Relaxed surfaces of MgTi2N3 (Immm)

Miller indices refer to the conventional cell with roughly a = 3.0 Å, b = 9.0 Å, c = 4.2 Å. A slab's termination, or an adsorbate's site, needn't be the most stable one. Unless it was free, the lattice is the bulk crystal's, which may come from another functional.

A (001) slab (5 Mg, 15 N and 10 Ti atoms), relaxed in r2SCAN:
30
Lattice="2.9958 0 0 0 9.062 0 0 0 23.1484" pbc="T T F"
Mg 0 0 7.277
N 1.498 1.624 7.348
N 1.498 4.531 7.315
N 1.498 7.438 7.348
Ti 0 3.017 7.501
Ti 0 6.045 7.501
N 0 0 9.444
N 0 2.982 9.434
N 0 6.08 9.434
Ti 1.498 1.444 9.489
Mg 1.498 4.531 9.484
Ti 1.498 7.618 9.489
Mg 0 0 11.574
N 1.498 1.556 11.574
Ti 0 3.035 11.574
N 1.498 4.531 11.574
Ti 0 6.027 11.574
N 1.498 7.506 11.574
N 0 0 13.705
Ti 1.498 1.444 13.659
N 0 2.982 13.714
Mg 1.498 4.531 13.665
N 0 6.08 13.714
Ti 1.498 7.618 13.659
Ti 0 3.017 15.648
Ti 0 6.045 15.648
N 1.498 1.624 15.8
N 1.498 4.531 15.833
N 1.498 7.438 15.8
Mg 0 0 15.872

A (130) slab (5 Mg, 15 N and 10 Ti atoms), relaxed in r2SCAN:
30
Lattice="4.2242 0 0 -2.1121 6.3815 0 0 0 23.2891" pbc="T T F"
N 0 2.002 7.317
Mg 0 4.21 7.334
N 2.112 0.03 7.403
N 2.112 4.227 7.411
Ti 2.112 2.091 7.532
Ti 2.112 6.365 7.509
Mg 0 2.132 9.531
N 2.112 2.129 9.469
Ti 2.112 4.223 9.524
N 2.112 6.322 9.46
N 0 4.269 9.562
Ti 0 6.333 9.559
Mg 0 0 11.645
N 2.112 0 11.645
Ti 2.112 2.105 11.644
N 2.112 4.229 11.619
Ti 0 4.277 11.645
N 0 2.152 11.67
Ti 2.112 0.049 13.73
N 2.112 2.112 13.727
N 0 0.06 13.829
Ti 0 2.158 13.765
Mg 2.112 4.25 13.759
N 0 4.253 13.821
Ti 0 0.016 15.781
Ti 0 4.29 15.757
N 0 2.155 15.878
N 0 6.352 15.886
Mg 2.112 2.172 15.955
N 2.112 4.38 15.972
